Relaxed point defects in Bi12SnO20 (I23)

Each is one defect in a periodic cell, named by the atoms that it adds and removes. Nearby atoms may have rearranged, and its site needn't be the most stable one. Unless it was free, the lattice is the bulk crystal's, which may come from another functional.

Cr in place of one Bi atom (Bi23CrO40Sn2, charge +3), loosely relaxed in r2SCAN:
66
Lattice="0 0 -10.2597 0 10.2597 0 10.2597 0 0" pbc="T T T"
Sn 0.153 0.009 -10.099
O 3.761 7.723 -10.058
Bi 8.454 7.085 -10.025
O 1.26 8.986 -9.121
O 2.58 5.07 -8.959
O 7.696 5.263 -8.921
Bi 5.154 3.231 -8.523
Bi 5.059 6.835 -8.518
Bi 3.519 10.07 -8.482
O 2.013 2.03 -8.334
Bi 7.045 10.055 -8.321
O 9.866 0.899 -8.24
O 8.257 8.202 -8.122
O 5.06 1.255 -7.841
O 10.223 3.527 -7.767
O 5.293 8.838 -7.81
O 0.171 6.51 -7.692
Cr 0.615 2.06 -7.478
O 6.968 3.206 -7.105
Bi 1.917 5.368 -6.992
O 3.342 6.994 -6.979
Bi 8.189 5.004 -6.899
Bi 10.133 8.44 -6.903
O 2.802 10.004 -6.54
O 7.615 0.058 -6.342
O 3.9 3.914 -6.317
O 6.336 6.135 -6.316
O 1.058 1.925 -5.872
Bi 6.887 1.935 -5.258
Sn 5.051 5.08 -5.218
Bi 3.405 8.338 -5.18
Bi 3.24 1.715 -5.102
O 8.946 7.73 -5.138
O 1.404 7.703 -4.96
Bi 7.007 8.525 -4.868
O 8.739 2.774 -4.847
O 6.185 3.982 -4.046
O 3.977 6.21 -4.009
O 2.557 0.082 -3.829
O 7.728 10.189 -3.645
O 2.999 3.128 -3.368
Bi 1.78 5.036 -3.395
Bi 9.886 1.862 -3.264
Bi 8.447 5.367 -3.311
Bi 0.199 8.47 -3.333
O 7.143 7.175 -3.047
O 5.148 1.384 -2.701
O 0.083 3.82 -2.58
O 10.191 6.533 -2.566
O 4.983 8.929 -2.524
Bi 4.869 3.362 -2.036
O 8.204 2.038 -1.936
O 1.914 8.423 -1.878
Bi 3.306 10.192 -1.863
Bi 5.33 6.973 -1.839
Bi 6.874 0.258 -1.744
O 2.567 5.213 -1.453
O 7.71 5.078 -1.352
O 0.994 1.3 -1.005
O 8.851 9.41 -0.6
O 3.681 2.624 -0.259
Bi 8.321 3.436 -0.173
Bi 1.811 3.521 -0.151
Bi 1.801 7.042 -0.143
O 6.395 2.65 -0.006
O 6.458 7.677 -0.033

Cr in place of one Bi atom (Bi23CrO40Sn2, charge +1, atomic moments summing to 1.8 μB), loosely relaxed in r2SCAN:
66
Lattice="0 0 -10.2597 0 10.2597 0 10.2597 0 0" pbc="T T T"
Bi 1.726 3.299 -10.215
O 3.771 7.645 -10.116
Bi 8.486 7.222 -10.049
Sn 0.151 0.283 -9.763
O 1.199 8.983 -9.11
O 7.826 5.277 -8.996
O 2.552 4.955 -8.904
O 1.472 1.676 -8.547
Bi 5.175 3.287 -8.524
Bi 3.352 10.214 -8.5
Bi 5.025 6.886 -8.445
Bi 7.027 10.033 -8.367
O 9.377 0.882 -8.066
O 8.221 8.188 -8.089
O 4.898 1.368 -7.771
O 5.181 8.883 -7.816
O 10.128 3.664 -7.725
O 0.131 6.469 -7.626
Cr 0.138 2.077 -7.113
O 6.968 3.239 -7.139
Bi 8.345 5.002 -6.988
Bi 1.884 5.242 -6.956
O 3.263 6.956 -6.991
Bi 10.15 8.425 -6.901
O 2.717 10.004 -6.536
O 3.97 3.954 -6.345
O 6.321 6.223 -6.328
O 7.355 10.239 -6.328
O 1.289 2.161 -5.73
O 9.062 2.373 -5.395
Bi 7.007 1.917 -5.345
Bi 3.277 1.693 -5.184
Sn 5.137 5.085 -5.223
Bi 3.402 8.322 -5.238
O 8.954 7.759 -5.103
O 1.394 7.71 -4.977
Bi 6.99 8.501 -4.825
O 6.281 4.019 -4.025
O 4.049 6.217 -4.019
O 2.55 0.063 -3.836
O 7.785 10.178 -3.665
O 3.047 3.142 -3.383
Bi 1.854 5.033 -3.371
Bi 10.024 1.823 -3.34
Bi 8.452 5.426 -3.335
Bi 0.259 8.477 -3.309
O 7.206 7.223 -2.957
O 0.058 3.829 -2.793
O 5.128 1.36 -2.625
O 10.184 6.548 -2.533
O 5.024 8.923 -2.523
O 8.201 2.138 -2.152
Bi 4.804 3.336 -2.007
O 2.051 8.247 -1.999
Bi 3.312 10.132 -1.885
Bi 6.965 0.331 -1.76
Bi 5.342 6.981 -1.79
O 7.717 5.107 -1.386
O 2.556 5.165 -1.406
O 0.896 1.243 -1.08
Bi 8.346 3.459 -0.251
O 8.844 9.614 -0.342
O 3.666 2.551 -0.193
Bi 1.818 6.975 -0.192
O 6.449 2.616 -0.004
O 6.466 7.732 -0.011

Cr in place of one Bi atom (Bi23CrO40Sn2, charge -1, atomic moments summing to 1.8 μB), loosely relaxed in r2SCAN:
66
Lattice="0 0 -10.2597 0 10.2597 0 10.2597 0 0" pbc="T T T"
Sn 10.02 0.206 -10.168
O 6.491 2.575 -10.222
Bi 8.493 7.115 -10.154
O 3.741 7.68 -10.173
Bi 1.765 3.32 -10.016
O 1.077 9.122 -9.265
O 7.772 5.174 -9.007
O 2.561 5.036 -8.902
Bi 3.072 0.227 -8.463
Bi 5.266 3.298 -8.459
Bi 4.951 6.915 -8.495
Bi 6.835 10.091 -8.428
O 8.311 8.349 -8.315
O 1.91 2.078 -8.125
O 4.964 1.334 -7.832
O 0.126 6.459 -7.759
O 5.188 8.875 -7.835
O 10.124 3.638 -7.729
O 9.949 0.71 -7.291
O 7.044 3.176 -7.117
Bi 8.444 4.954 -7.051
O 3.211 7.063 -7.068
Bi 10.169 8.54 -7.053
Bi 1.841 5.363 -6.96
Cr 0.363 2.182 -6.818
O 2.664 10.118 -6.463
O 7.305 0.02 -6.427
O 4.027 3.963 -6.313
O 6.299 6.238 -6.345
Bi 7.14 1.889 -5.297
O 1.417 2.394 -5.344
O 9.157 2.512 -5.286
Sn 5.159 5.118 -5.188
O 8.917 7.817 -5.238
Bi 3.325 8.397 -5.231
Bi 3.405 1.774 -5.051
O 1.382 7.684 -5.008
Bi 6.936 8.425 -4.982
O 6.29 4.036 -3.99
O 4.041 6.248 -4.015
O 2.621 0.109 -3.8
O 7.69 10.133 -3.787
Bi 8.415 5.304 -3.389
Bi 10.18 1.782 -3.309
O 3.179 3.18 -3.289
Bi 1.846 5.011 -3.316
Bi 0.105 8.464 -3.295
O 7.119 7.07 -3.16
O 0.132 3.761 -2.66
O 5.199 1.379 -2.58
O 10.148 6.484 -2.621
O 5.078 8.935 -2.541
O 8.257 2.045 -2.169
O 2.005 8.259 -2.042
Bi 6.95 0.208 -1.86
Bi 4.897 3.33 -1.892
Bi 5.302 6.977 -1.871
Bi 3.181 10.135 -1.793
O 7.716 5.026 -1.436
O 2.503 5.201 -1.352
O 1.144 1.019 -1.274
O 9.16 9.022 -1.172
Bi 8.411 3.354 -0.282
Bi 1.757 7.068 -0.194
O 3.701 2.585 -0.116
O 6.482 7.688 -0.099

Cr in place of one Bi atom (Bi23CrO40Sn2, atomic moments summing to 2.7 μB), loosely relaxed in r2SCAN:
66
Lattice="0 0 -10.2597 0 10.2597 0 10.2597 0 0" pbc="T T T"
Bi 8.453 7.101 -10.123
O 3.748 7.638 -10.112
Bi 1.738 3.242 -10.033
Sn 0.038 0.121 -9.947
O 1.181 9.024 -9.064
O 7.845 5.212 -9.003
O 2.564 5.011 -8.86
Bi 5.258 3.291 -8.491
Bi 3.262 0.086 -8.436
O 9.373 1.044 -8.442
Bi 4.964 6.903 -8.391
Bi 6.975 10.046 -8.443
O 1.762 1.823 -8.294
O 8.285 8.248 -8.235
O 5.01 1.344 -7.778
O 5.21 8.894 -7.789
O 10.253 3.742 -7.694
O 0.126 6.492 -7.587
O 7.06 3.169 -7.169
Cr 0.239 2.023 -7.067
Bi 8.474 4.91 -7.032
O 3.222 7.027 -6.977
Bi 1.839 5.22 -6.917
Bi 10.096 8.459 -6.917
O 2.658 10.082 -6.463
O 7.463 10.221 -6.436
O 4.015 3.948 -6.321
O 6.304 6.25 -6.287
O 1.309 2.382 -5.47
Bi 7.002 1.828 -5.391
O 9.066 2.27 -5.415
Sn 5.144 5.097 -5.182
O 8.889 7.744 -5.154
Bi 3.329 8.367 -5.212
Bi 3.265 1.781 -5.063
O 1.335 7.748 -4.938
Bi 6.914 8.431 -4.931
O 6.288 4.01 -3.999
O 4.025 6.229 -4.004
O 7.664 10.172 -3.781
O 2.493 0.137 -3.743
Bi 10.112 1.842 -3.478
Bi 8.394 5.399 -3.385
O 3.074 3.194 -3.283
Bi 1.836 5.052 -3.325
Bi 0.167 8.49 -3.246
O 7.105 7.174 -3.058
O 0.031 3.825 -2.833
O 5.121 1.374 -2.581
O 10.108 6.543 -2.533
O 4.958 8.912 -2.526
O 8.24 2.065 -2.166
Bi 4.838 3.337 -1.918
O 1.948 8.294 -1.926
Bi 6.963 0.289 -1.841
Bi 5.273 6.975 -1.805
Bi 3.259 10.139 -1.806
O 7.708 5.067 -1.418
O 2.509 5.212 -1.358
O 1.059 1.198 -0.986
O 8.987 9.376 -0.781
Bi 8.392 3.389 -0.312
O 3.706 2.576 -0.11
Bi 1.791 6.954 -0.124
O 6.455 7.688 -0.051
O 6.477 2.602 -0.007

Cr in place of one Bi atom (Bi23CrO40Sn2, charge +2, atomic moments summing to 0.9 μB), loosely relaxed in r2SCAN:
66
Lattice="0 0 -10.2597 0 10.2597 0 10.2597 0 0" pbc="T T T"
O 6.442 2.587 -10.207
Bi 1.787 3.424 -10.225
Bi 8.441 7.206 -10.06
O 3.742 7.668 -10.146
Sn 0.117 0.285 -9.77
O 1.198 8.991 -9.164
O 7.731 5.313 -8.962
O 2.573 4.95 -8.853
O 1.414 1.596 -8.556
Bi 3.331 0 -8.509
Bi 5.172 3.308 -8.488
Bi 4.96 6.907 -8.493
Bi 6.979 10.005 -8.392
O 9.316 0.956 -8.134
O 8.19 8.179 -8.095
O 10.074 3.621 -7.789
O 5.137 8.89 -7.831
O 4.854 1.401 -7.716
O 0.123 6.468 -7.636
Cr 0.133 2.14 -7.182
O 6.969 3.281 -7.08
O 3.233 6.996 -7.008
Bi 8.222 5.126 -6.949
Bi 1.902 5.286 -6.906
Bi 10.13 8.418 -6.905
O 2.689 10.037 -6.543
O 3.98 3.998 -6.32
O 6.348 6.211 -6.284
O 7.271 10.214 -6.344
O 1.46 2.386 -5.997
O 9.305 2.093 -5.655
Bi 7.218 1.859 -5.37
Bi 3.376 8.368 -5.255
Bi 3.324 1.732 -5.243
Sn 5.156 5.067 -5.162
O 8.933 7.724 -5.135
O 1.374 7.71 -5.009
Bi 6.969 8.466 -4.807
O 6.302 4.026 -3.955
O 4.053 6.229 -4.003
O 2.532 0.111 -3.858
O 7.812 10.135 -3.658
O 3.09 3.152 -3.388
Bi 1.868 5.003 -3.343
Bi 8.448 5.37 -3.278
Bi 0.221 8.446 -3.34
Bi 10.148 1.747 -3.052
O 7.19 7.16 -2.968
O 0.12 3.79 -2.668
O 5.165 1.345 -2.627
O 5.017 8.898 -2.58
O 10.173 6.537 -2.514
O 8.265 2.075 -2.03
Bi 4.856 3.316 -2.002
O 2.034 8.261 -2.024
Bi 3.343 10.133 -1.93
Bi 6.976 0.276 -1.753
Bi 5.3 6.961 -1.815
O 2.548 5.144 -1.365
O 7.715 5.072 -1.334
O 0.867 1.249 -1.108
O 8.843 9.598 -0.372
O 3.672 2.566 -0.164
Bi 8.329 3.446 -0.153
Bi 1.762 7.061 -0.208
O 6.433 7.756 -0.036
